Relaxed structures from a DFT study of MoF6 adsorbed on bare TiN(100)

They can include metastable forms and reference structures, such as a clean host or a free molecule. Learned potentials proposed many of the starting structures, and made any amorphous part.

A slab (F6MoN52Ti52), relaxed in rev-vdW-DF2 with the first 52 atoms held:
111
Lattice="10.7851 0 0 0 10.7851 0 0 0 27.0378" pbc="T T F"
N 0 0 5.007
Ti 2.074 0.415 5.007
N 4.148 0.829 5.007
Ti 6.222 1.245 5.007
N 8.297 1.659 5.007
Ti 10.37 2.074 5.007
N 1.659 2.489 5.007
Ti 3.733 2.904 5.007
N 5.807 3.319 5.007
Ti 7.881 3.733 5.007
N 9.955 4.148 5.007
Ti 1.245 4.563 5.007
N 3.319 4.978 5.007
Ti 5.393 5.393 5.007
N 7.466 5.807 5.007
Ti 9.54 6.222 5.007
N 0.829 6.637 5.007
Ti 2.904 7.052 5.007
N 4.978 7.466 5.007
Ti 7.052 7.881 5.007
N 9.126 8.297 5.007
Ti 0.415 8.711 5.007
N 2.489 9.126 5.007
Ti 4.563 9.54 5.007
N 6.637 9.955 5.007
Ti 8.711 10.37 5.007
Ti 0 0 7.122
N 2.074 0.415 7.122
Ti 4.148 0.829 7.122
N 6.222 1.245 7.122
Ti 8.297 1.659 7.122
N 10.37 2.074 7.122
Ti 1.659 2.489 7.122
N 3.733 2.904 7.122
Ti 5.807 3.319 7.122
N 7.881 3.733 7.122
Ti 9.955 4.148 7.122
N 1.245 4.563 7.122
Ti 3.319 4.978 7.122
N 5.393 5.393 7.122
Ti 7.466 5.807 7.122
N 9.54 6.222 7.122
Ti 0.829 6.637 7.122
N 2.904 7.052 7.122
Ti 4.978 7.466 7.122
N 7.052 7.881 7.122
Ti 9.126 8.297 7.122
N 0.415 8.711 7.122
Ti 2.489 9.126 7.122
N 4.563 9.54 7.122
Ti 6.637 9.955 7.122
N 8.711 10.37 7.122
Ti 2.078 0.407 9.224
N 4.148 0.829 9.246
Ti 6.217 1.252 9.226
Ti 10.367 2.092 9.226
N 1.658 2.489 9.248
Ti 3.734 2.898 9.226
N 5.813 3.322 9.249
Ti 7.896 3.762 9.232
Ti 1.22 4.572 9.219
N 3.318 4.978 9.247
Ti 5.41 5.392 9.225
Ti 2.878 7.051 9.227
Ti 7.075 7.866 9.216
Ti 0.396 8.684 9.239
Ti 4.567 9.549 9.223
N 6.639 9.953 9.247
Ti 8.717 10.351 9.23
N 8.297 1.66 9.254
N 9.953 4.155 9.283
N 7.473 5.812 9.282
N 0.832 6.631 9.273
N 4.974 7.467 9.25
N 9.123 8.298 9.274
N 2.484 9.123 9.254
N 0.002 10.784 9.255
Ti 9.556 6.244 9.361
Ti 0.005 0.012 11.245
Ti 4.147 0.828 11.243
Ti 8.288 1.654 11.242
Ti 1.674 2.486 11.235
Ti 5.809 3.305 11.241
Ti 3.341 4.968 11.231
Ti 4.965 7.479 11.235
Ti 2.489 9.132 11.247
Ti 6.622 9.966 11.234
N 7.869 3.718 11.344
N 1.271 4.526 11.288
N 7.011 7.891 11.286
N 0.434 8.744 11.335
N 2.079 0.413 11.379
N 6.217 1.246 11.384
N 10.374 2.07 11.385
N 3.734 2.897 11.383
Ti 9.967 4.074 11.386
N 5.388 5.39 11.383
Ti 7.389 5.8 11.384
N 9.57 6.264 11.414
Ti 0.891 6.626 11.409
N 2.932 7.056 11.359
Ti 9.103 8.349 11.414
N 4.563 9.544 11.384
N 8.7 10.402 11.36
F 9.906 4.468 13.358
F 7.773 5.891 13.355
F 0.988 6.11 13.371
F 8.573 8.25 13.373
Mo 9.763 6.566 13.486
F 10.765 8.062 14.113
F 9.502 6.194 15.333

A slab (F6MoN52Ti52), relaxed in vdW-DF2 with the first 52 atoms held:
111
Lattice="11.0371 0 0 0 11.0371 0 0 0 27.6696" pbc="T T F"
N 0 0 5.124
Ti 2.122 0.424 5.124
N 4.245 0.849 5.124
Ti 6.367 1.274 5.124
N 8.491 1.698 5.124
Ti 10.613 2.122 5.124
N 1.698 2.547 5.124
Ti 3.821 2.972 5.124
N 5.943 3.396 5.124
Ti 8.065 3.821 5.124
N 10.188 4.245 5.124
Ti 1.274 4.67 5.124
N 3.396 5.094 5.124
Ti 5.519 5.519 5.124
N 7.641 5.943 5.124
Ti 9.763 6.367 5.124
N 0.849 6.792 5.124
Ti 2.972 7.217 5.124
N 5.094 7.641 5.124
Ti 7.217 8.065 5.124
N 9.339 8.491 5.124
Ti 0.424 8.915 5.124
N 2.547 9.339 5.124
Ti 4.67 9.763 5.124
N 6.792 10.188 5.124
Ti 8.915 10.613 5.124
Ti 0 0 7.288
N 2.122 0.424 7.288
Ti 4.245 0.849 7.288
N 6.367 1.274 7.288
Ti 8.491 1.698 7.288
N 10.613 2.122 7.288
Ti 1.698 2.547 7.288
N 3.821 2.972 7.288
Ti 5.943 3.396 7.288
N 8.065 3.821 7.288
Ti 10.188 4.245 7.288
N 1.274 4.67 7.288
Ti 3.396 5.094 7.288
N 5.519 5.519 7.288
Ti 7.641 5.943 7.288
N 9.763 6.367 7.288
Ti 0.849 6.792 7.288
N 2.972 7.217 7.288
Ti 5.094 7.641 7.288
N 7.217 8.065 7.288
Ti 9.339 8.491 7.288
N 0.424 8.915 7.288
Ti 2.547 9.339 7.288
N 4.67 9.763 7.288
Ti 6.792 10.188 7.288
N 8.915 10.613 7.288
Ti 2.128 0.416 9.438
Ti 6.361 1.282 9.437
Ti 10.61 2.144 9.44
Ti 3.82 2.964 9.439
Ti 1.237 4.684 9.448
Ti 5.538 5.517 9.438
Ti 2.937 7.216 9.444
Ti 7.254 8.041 9.445
Ti 4.675 9.775 9.436
Ti 8.922 10.585 9.448
N 0.002 0 9.48
N 4.245 0.849 9.469
N 8.491 1.698 9.48
N 1.697 2.548 9.473
N 5.95 3.4 9.474
Ti 8.088 3.863 9.457
N 10.184 4.253 9.517
N 3.397 5.094 9.472
N 7.649 5.947 9.514
N 0.851 6.786 9.499
N 5.088 7.642 9.475
N 9.338 8.491 9.504
Ti 0.399 8.878 9.466
N 2.541 9.337 9.479
N 6.794 10.185 9.472
Ti 9.785 6.398 9.628
Ti 0.007 0.024 11.511
Ti 4.243 0.845 11.51
Ti 8.475 1.682 11.507
Ti 1.726 2.55 11.502
Ti 5.948 3.368 11.508
N 1.305 4.627 11.541
Ti 3.434 5.082 11.496
Ti 5.07 7.667 11.499
N 7.167 8.075 11.539
Ti 2.542 9.353 11.513
Ti 6.771 10.201 11.499
N 2.129 0.424 11.631
N 6.362 1.273 11.637
N 10.616 2.119 11.647
N 3.821 2.962 11.636
N 8.051 3.8 11.6
N 5.513 5.515 11.644
N 3.001 7.225 11.614
N 0.447 8.957 11.586
N 4.668 9.768 11.636
N 8.902 10.648 11.614
Ti 10.193 4.129 11.685
Ti 7.519 5.932 11.679
N 9.807 6.428 11.686
Ti 0.932 6.772 11.715
Ti 9.32 8.557 11.73
F 10.138 4.575 13.658
F 7.949 6.04 13.652
F 1.021 6.258 13.689
F 8.77 8.472 13.695
Mo 9.993 6.737 13.824
F 11.022 8.258 14.453
F 9.704 6.362 15.71
